Relaxed structures: P-43m Cu3TaTe4(110) on P63/mmc MoSe2(0001)

2 cells of Cu3TaTe4(110) on 10 of MoSe2(0001), with [001] along [1-100]; the film is strained by −0.9% and −2.9% in the plane and +1.6% along its normal. The learned potential PET-MAD placed the film on the substrate, for up to three pairs of terminations. DFT then relaxed up to 6 Å on each side of the interface, with the rest of the substrate held and the rest of the film rigid, and the same atoms of each slab alone.

The interface (36 Cu, 40 Mo, 80 Se, 12 Ta and 48 Te atoms), relaxed in r2SCAN+rVV10:
216
Lattice="0 5.733 0 -16.5498 0 0 0 0 64.8" pbc="T T F"
Se -14.89 0.955 6.792
Se -11.58 0.955 6.792
Se -8.27 0.955 6.792
Se -4.96 0.955 6.792
Se -1.65 0.955 6.792
Se -16.545 3.822 6.792
Se -13.235 3.822 6.792
Se -9.925 3.822 6.792
Se -6.615 3.822 6.792
Se -3.305 3.822 6.792
Mo -16.547 1.91 8.446
Mo -13.237 1.91 8.446
Mo -9.927 1.91 8.446
Mo -6.617 1.91 8.446
Mo -3.307 1.91 8.446
Mo -14.892 4.777 8.446
Mo -11.582 4.777 8.446
Mo -8.272 4.777 8.446
Mo -4.962 4.777 8.446
Mo -1.652 4.777 8.446
Se -14.892 0.954 10.095
Se -11.582 0.954 10.095
Se -8.273 0.954 10.095
Se -4.963 0.954 10.095
Se -1.653 0.954 10.095
Se -16.547 3.821 10.095
Se -13.237 3.821 10.095
Se -9.928 3.821 10.095
Se -6.617 3.821 10.095
Se -3.308 3.821 10.095
Se -13.24 1.911 13.38
Se -9.93 1.911 13.38
Se -6.62 1.911 13.38
Se -3.31 1.911 13.38
Se 0 1.911 13.38
Se -14.895 4.777 13.38
Se -11.585 4.777 13.38
Se -8.275 4.777 13.38
Se -4.965 4.777 13.38
Se -1.655 4.777 13.38
Mo -14.895 0.956 15.039
Mo -11.585 0.956 15.039
Mo -8.275 0.956 15.039
Mo -4.965 0.956 15.039
Mo -1.655 0.956 15.039
Mo -13.24 3.822 15.039
Mo -9.93 3.822 15.039
Mo -6.62 3.822 15.039
Mo -3.31 3.822 15.039
Mo 0 3.822 15.039
Se -13.24 1.911 16.699
Se -9.93 1.911 16.699
Se -6.62 1.911 16.699
Se -3.31 1.911 16.699
Se 0 1.911 16.699
Se -14.895 4.777 16.699
Se -11.585 4.777 16.699
Se -8.275 4.777 16.699
Se -4.965 4.777 16.699
Se -1.655 4.777 16.699
Se -14.895 0.956 19.943
Se -11.585 0.956 19.943
Se -8.275 0.956 19.943
Se -4.965 0.956 19.943
Se -1.655 0.956 19.943
Se -13.24 3.822 19.943
Se -9.93 3.822 19.943
Se -6.62 3.822 19.943
Se -3.31 3.822 19.943
Se 0 3.822 19.943
Mo -13.24 1.911 21.602
Mo -9.93 1.911 21.602
Mo -6.62 1.911 21.602
Mo -3.31 1.911 21.602
Mo 0 1.911 21.602
Mo -14.895 4.777 21.602
Mo -11.585 4.777 21.602
Mo -8.275 4.777 21.602
Mo -4.965 4.777 21.602
Mo -1.655 4.777 21.602
Se -14.895 0.956 23.262
Se -11.585 0.956 23.262
Se -8.275 0.956 23.262
Se -4.965 0.956 23.262
Se -1.655 0.956 23.262
Se -13.24 3.822 23.262
Se -9.93 3.822 23.262
Se -6.62 3.822 23.262
Se -3.31 3.822 23.262
Se 0 3.822 23.262
Se -16.543 1.906 26.473
Se -6.639 1.899 26.534
Se -3.326 1.905 26.476
Se -14.864 4.78 26.499
Se -8.293 4.781 26.529
Se -4.975 4.781 26.486
Se -1.669 4.78 26.458
Se -13.225 1.903 26.563
Se -9.953 1.892 26.566
Se -11.589 4.788 26.557
Mo -1.667 0.956 28.123
Mo -3.315 3.816 28.131
Mo -0.011 3.839 28.107
Mo -11.6 0.942 28.247
Mo -8.283 0.948 28.215
Mo -4.951 0.945 28.16
Mo -14.913 0.953 28.171
Mo -13.24 3.817 28.2
Mo -9.941 3.816 28.197
Mo -6.605 3.829 28.158
Se -6.576 1.928 29.842
Se -3.295 1.913 29.806
Se -0.041 1.952 29.755
Se -8.254 4.74 29.813
Se -14.92 4.761 29.797
Se -4.942 4.771 29.819
Se -1.667 4.777 29.783
Se -13.315 1.91 29.921
Se -9.934 1.917 29.869
Se -11.592 4.754 29.887
Cu -14.218 1.948 32.32
Cu -6.601 2.044 32.251
Te -16.201 0.387 32.552
Te -8.499 0.459 32.715
Te -5.567 3.38 34.215
Te -13.7 3.412 34.372
Ta -15.946 1.962 34.617
Te -1.543 3.445 34.597
Ta -7.817 1.992 34.708
Cu -15.889 4.784 34.697
Cu -7.699 4.811 34.714
Te -9.919 3.513 34.797
Te -11.799 0.466 36.627
Te -3.516 0.488 36.611
Cu -13.826 2.039 36.634
Cu -5.556 2.06 36.586
Cu -1.426 1.993 36.715
Te -15.877 0.488 36.822
Cu -9.709 1.934 36.802
Te -7.578 0.477 36.869
Ta -11.796 1.983 38.806
Ta -3.521 1.983 38.806
Te -13.982 3.482 38.805
Te -9.619 3.493 38.807
Te -5.707 3.482 38.805
Te -1.344 3.493 38.807
Cu -11.808 4.852 38.806
Cu -3.533 4.852 38.806
Te -15.937 0.486 40.861
Te -7.662 0.486 40.861
Cu -13.865 2.015 40.928
Cu -9.731 2.01 40.925
Cu -5.59 2.015 40.928
Cu -1.456 2.01 40.925
Te -11.803 0.482 40.992
Te -3.528 0.482 40.992
Ta -15.934 1.983 43.047
Ta -7.659 1.983 43.047
Te -13.756 3.493 43.049
Te -9.844 3.482 43.047
Te -5.481 3.493 43.049
Te -1.569 3.482 43.047
Cu -15.945 4.852 43.048
Cu -7.67 4.852 43.048
Te -11.799 0.486 45.103
Te -3.524 0.486 45.103
Te -15.94 0.482 45.233
Te -7.665 0.482 45.233
Cu -13.868 2.01 45.167
Cu -9.727 2.015 45.17
Cu -5.593 2.01 45.167
Cu -1.453 2.015 45.17
Ta -11.796 1.983 47.289
Ta -3.521 1.983 47.289
Te -13.982 3.482 47.289
Te -9.619 3.493 47.291
Te -5.707 3.482 47.289
Te -1.344 3.493 47.291
Cu -11.808 4.852 47.29
Cu -3.533 4.852 47.29
Te -15.937 0.486 49.345
Te -7.662 0.486 49.345
Cu -13.865 2.015 49.412
Cu -9.731 2.01 49.409
Cu -5.59 2.015 49.412
Cu -1.456 2.01 49.409
Te -11.803 0.482 49.475
Te -3.528 0.482 49.475
Ta -15.934 1.983 51.531
Ta -7.659 1.983 51.531
Te -13.756 3.493 51.533
Te -9.844 3.482 51.531
Te -5.481 3.493 51.533
Te -1.569 3.482 51.531
Cu -15.945 4.852 51.532
Cu -7.67 4.852 51.532
Te -11.818 0.475 53.597
Te -3.543 0.475 53.597
Cu -9.738 1.993 53.637
Cu -1.463 1.993 53.637
Te -15.928 0.488 53.714
Te -7.654 0.488 53.714
Cu -13.875 2.051 53.668
Cu -5.601 2.051 53.668
Te -9.575 3.526 55.713
Te -1.3 3.526 55.713
Ta -11.824 1.986 55.782
Ta -3.549 1.986 55.782
Te -13.985 3.452 55.833
Te -5.71 3.452 55.833
Cu -11.812 4.852 55.809
Cu -3.537 4.852 55.809
Cu -9.79 1.799 57.475
Cu -1.515 1.799 57.475
Te -11.805 0.49 58.015
Te -3.53 0.49 58.015

The strained slab of P-43m Cu3TaTe4(110) alone (36 Cu, 12 Ta and 48 Te atoms), relaxed in r2SCAN+rVV10:
96
Lattice="0 5.733 0 -16.5498 0 0 0 0 40.32" pbc="T T F"
Te -15.971 0.503 7.334
Te -7.694 0.503 7.334
Cu -13.97 1.835 7.86
Cu -5.694 1.835 7.861
Te -9.854 3.459 9.493
Te -1.579 3.46 9.494
Cu -15.963 4.863 9.53
Cu -7.689 4.862 9.53
Ta -15.972 1.994 9.559
Ta -7.697 1.994 9.559
Te -13.738 3.542 9.633
Te -5.463 3.543 9.634
Te -11.806 0.5 11.611
Te -3.531 0.5 11.611
Te -15.976 0.479 11.737
Te -7.702 0.479 11.737
Cu -13.901 1.995 11.693
Cu -5.627 1.994 11.693
Cu -9.746 2.058 11.661
Cu -1.471 2.058 11.661
Ta -11.815 1.997 13.796
Ta -3.54 1.997 13.796
Te -14.001 3.496 13.796
Te -9.638 3.508 13.798
Te -5.726 3.496 13.796
Te -1.363 3.508 13.798
Cu -11.826 4.866 13.797
Cu -3.552 4.866 13.797
Te -15.956 0.5 15.852
Te -7.681 0.5 15.852
Cu -13.884 2.029 15.918
Cu -9.75 2.025 15.916
Cu -5.609 2.029 15.918
Cu -1.475 2.025 15.916
Te -11.821 0.497 15.982
Te -3.546 0.497 15.982
Ta -15.953 1.997 18.038
Ta -7.678 1.997 18.038
Te -13.775 3.508 18.04
Te -9.863 3.496 18.038
Te -5.5 3.508 18.04
Te -1.588 3.496 18.038
Cu -15.964 4.866 18.039
Cu -7.689 4.866 18.039
Te -11.818 0.5 20.094
Te -3.543 0.5 20.094
Te -15.959 0.497 20.224
Te -7.684 0.497 20.224
Cu -13.887 2.025 20.158
Cu -9.746 2.029 20.16
Cu -5.612 2.025 20.158
Cu -1.471 2.029 20.16
Ta -11.815 1.997 22.28
Ta -3.54 1.997 22.28
Te -14.001 3.496 22.28
Te -9.638 3.508 22.282
Te -5.726 3.496 22.28
Te -1.363 3.508 22.282
Cu -11.826 4.866 22.281
Cu -3.552 4.866 22.281
Te -15.956 0.5 24.336
Te -7.681 0.5 24.336
Cu -13.884 2.029 24.402
Cu -9.75 2.025 24.4
Cu -5.609 2.029 24.402
Cu -1.475 2.025 24.4
Te -11.821 0.497 24.466
Te -3.546 0.497 24.466
Ta -15.953 1.997 26.522
Ta -7.678 1.997 26.522
Te -13.775 3.508 26.523
Te -9.863 3.496 26.521
Te -5.5 3.508 26.523
Te -1.588 3.496 26.521
Cu -15.964 4.866 26.523
Cu -7.689 4.866 26.523
Te -11.837 0.489 28.588
Te -3.562 0.489 28.588
Cu -9.757 2.008 28.628
Cu -1.482 2.008 28.628
Te -15.947 0.503 28.705
Te -7.673 0.503 28.705
Cu -13.894 2.065 28.658
Cu -5.619 2.065 28.658
Te -9.594 3.54 30.704
Te -1.319 3.54 30.704
Ta -11.843 2 30.773
Ta -3.568 2 30.773
Te -14.004 3.466 30.824
Te -5.729 3.466 30.824
Cu -11.831 4.867 30.8
Cu -3.556 4.867 30.8
Cu -9.809 1.813 32.465
Cu -1.534 1.813 32.465
Te -11.824 0.504 33.005
Te -3.549 0.504 33.005
